Relaxed structures: Fm-3m SrTe(100) on Fm-3m Mg2Sn(110)

3 cells of SrTe(100) on 2 of Mg2Sn(110), with [011] along [1-10]; the film is strained by +0.9% and −4.9% in the plane and +0.8% along its normal. The learned potential PET-MAD placed the film on the substrate, for up to three pairs of terminations. DFT then relaxed up to 6 Å on each side of the interface, with the rest of the substrate held and the rest of the film rigid, and the same atoms of each slab alone.

The interface (40 Mg, 20 Sn, 18 Sr and 18 Te atoms), relaxed in r2SCAN+rVV10:
96
Lattice="4.7641 0 0 0 13.4749 0 0 0 56" pbc="T T F"
Sn 2.385 3.37 7.299
Sn 2.385 10.107 7.299
Mg 0.003 1.825 7.584
Mg 0.003 4.908 7.585
Mg 0.003 8.563 7.584
Mg 0.003 11.646 7.585
Sn 4.763 0 9.794
Mg 2.383 1.732 9.767
Mg 2.385 5.004 9.765
Sn 4.763 6.738 9.794
Mg 2.383 8.47 9.767
Mg 2.385 11.741 9.765
Mg 0 1.684 12.19
Sn 2.382 3.369 12.19
Mg 0 5.053 12.19
Mg 0 8.422 12.19
Sn 2.382 10.106 12.19
Mg 0 11.79 12.19
Sn 0 0 14.572
Mg 2.382 1.684 14.572
Mg 2.382 5.053 14.572
Sn 0 6.737 14.572
Mg 2.382 8.422 14.572
Mg 2.382 11.79 14.572
Mg 0 1.684 16.954
Sn 2.382 3.369 16.954
Mg 0 5.053 16.954
Mg 0 8.422 16.954
Sn 2.382 10.106 16.954
Mg 0 11.79 16.954
Sn 0 0 19.336
Mg 2.382 1.684 19.336
Mg 2.382 5.053 19.336
Sn 0 6.737 19.336
Mg 2.382 8.422 19.336
Mg 2.382 11.79 19.336
Mg 0 1.684 21.718
Sn 2.382 3.369 21.718
Mg 0 5.053 21.718
Mg 0 8.422 21.718
Sn 2.382 10.106 21.718
Mg 0 11.79 21.718
Sn 0 0 24.101
Mg 2.382 1.684 24.101
Mg 2.382 5.053 24.101
Sn 0 6.737 24.101
Mg 2.382 8.422 24.101
Mg 2.382 11.79 24.101
Mg 4.762 1.694 26.429
Mg 4.762 5.044 26.429
Sn 2.38 3.369 26.471
Mg 4.762 8.403 26.526
Mg 4.762 11.809 26.526
Sn 2.38 10.106 26.676
Sn 4.761 0.096 28.776
Mg 2.379 1.699 28.813
Mg 2.378 5.039 28.813
Sn 4.761 6.642 28.776
Mg 2.379 8.188 28.972
Mg 2.379 12.024 28.973
Te 2.376 3.367 31.463
Sr 4.758 1.045 31.897
Sr 4.758 5.689 31.897
Sr 4.758 10.104 31.986
Te 2.376 7.94 32.062
Te 2.376 12.268 32.061
Sr 2.374 3.368 35.242
Te 4.756 1.143 35.25
Te 4.756 5.593 35.251
Sr 2.374 7.872 35.326
Te 4.756 10.105 35.334
Sr 2.374 12.338 35.325
Sr 4.756 1.122 38.637
Te 2.374 3.368 38.637
Sr 4.756 5.614 38.637
Te 2.374 7.86 38.637
Sr 4.756 10.105 38.637
Te 2.374 12.351 38.637
Te 4.756 1.122 42.002
Sr 2.374 3.368 42.002
Te 4.756 5.614 42.002
Sr 2.374 7.86 42.002
Te 4.756 10.105 42.002
Sr 2.374 12.351 42.002
Te 2.377 3.373 45.322
Te 2.377 7.864 45.322
Te 2.377 12.356 45.322
Sr 4.761 1.126 45.369
Sr 4.761 5.617 45.369
Sr 4.761 10.109 45.369
Sr 2.379 3.373 48.597
Sr 2.379 7.864 48.597
Sr 2.379 12.356 48.597
Te 4.76 1.128 48.731
Te 4.76 5.62 48.731
Te 4.76 10.111 48.731

The strained slab of Fm-3m SrTe(100) alone (18 Sr and 18 Te atoms), relaxed in r2SCAN+rVV10:
36
Lattice="4.7641 0 0 0 13.4749 0 0 0 30.24" pbc="T T F"
Te 2.369 3.375 6.712
Te 2.369 7.867 6.708
Te 2.37 12.359 6.71
Sr 4.753 1.128 6.842
Sr 4.752 5.62 6.843
Sr 4.753 10.112 6.842
Te 4.749 1.129 10.115
Sr 2.368 3.374 10.069
Te 4.749 5.62 10.115
Sr 2.367 7.865 10.068
Te 4.749 10.111 10.116
Sr 2.368 12.357 10.07
Sr 4.748 1.125 13.438
Te 2.366 3.371 13.438
Sr 4.748 5.617 13.438
Te 2.366 7.862 13.438
Sr 4.748 10.108 13.438
Te 2.366 12.354 13.438
Te 4.748 1.125 16.803
Sr 2.366 3.371 16.803
Te 4.748 5.617 16.803
Sr 2.366 7.862 16.803
Te 4.748 10.108 16.803
Sr 2.366 12.354 16.803
Te 2.369 3.376 20.123
Te 2.369 7.867 20.123
Te 2.369 12.359 20.123
Sr 4.752 1.129 20.17
Sr 4.752 5.62 20.17
Sr 4.752 10.112 20.17
Sr 2.371 3.376 23.398
Sr 2.371 7.867 23.398
Sr 2.371 12.359 23.398
Te 4.752 1.131 23.532
Te 4.752 5.623 23.532
Te 4.752 10.114 23.532
